Relaxed crystal structures

Cu7Ag (Pmmm), relaxed in r2SCAN:
{"group": "Pmmm", "cell": {"a": 2.634, "b": 3.479, "c": 10.666}, "sites": [["Cu", "1a", 0, 0, 0], ["Cu", "2q", 0, 0, 0.238], ["Cu", "2t", 0.5, 0.5, 0.1186], ["Cu", "2t", 0.5, 0.5, 0.3541], ["Ag", "1c", 0, 0, 0.5]]}

CuAgAu2 (P4/mmm), relaxed in r2SCAN:
{"group": "P4/mmm", "cell": {"a": 2.892, "c": 7.627}, "sites": [["Cu", "1a", 0, 0, 0], ["Ag", "1b", 0, 0, 0.5], ["Au", "2h", 0.5, 0.5, 0.2261]]}

Na6Ag7 (R-3m), relaxed in r2SCAN:
{"group": "R-3m", "cell": {"a": 5.658, "c": 30.862}, "sites": [["Na", "6c", 0, 0, 0.1675], ["Na", "6c", 0, 0, 0.3464], ["Na", "6c", 0, 0, 0.4467], ["Ag", "3a", 0, 0, 0], ["Ag", "18h", 0.1663, 0.8337, 0.7421]]}

Cu8Ag (Immm), relaxed in r2SCAN:
{"group": "Immm", "cell": {"a": 2.611, "b": 3.517, "c": 23.793}, "sites": [["Ag", "2a", 0, 0, 0], ["Cu", "4i", 0, 0, 0.117], ["Cu", "4i", 0, 0, 0.2234], ["Cu", "4i", 0, 0, 0.3295], ["Cu", "4i", 0, 0, 0.4348]]}

LiAg5Au4 (P-1), relaxed in r2SCAN:
{"group": "P-1", "cell": {"a": 5.002, "b": 5.774, "c": 6.481, "alpha": 77.08, "beta": 74.84, "gamma": 72.71}, "sites": [["Li", "1a", 0, 0, 0], ["Ag", "1c", 0, 0.5, 0], ["Ag", "2i", 0.1972, 0.8008, 0.6018], ["Ag", "2i", 0.3998, 0.6014, 0.1983], ["Au", "2i", 0.1957, 0.2975, 0.6031], ["Au", "2i", 0.4068, 0.0983, 0.1956]]}

LiAg5Au4 (Cmmm), relaxed in r2SCAN:
{"group": "Cmmm", "cell": {"a": 4.03, "b": 20.622, "c": 4.081}, "sites": [["Li", "2a", 0, 0, 0], ["Ag", "2c", 0.5, 0, 0.5], ["Au", "4i", 0, 0.4034, 0], ["Au", "4j", 0, 0.097, 0.5], ["Ag", "4i", 0, 0.2001, 0], ["Ag", "4j", 0, 0.3007, 0.5]]}
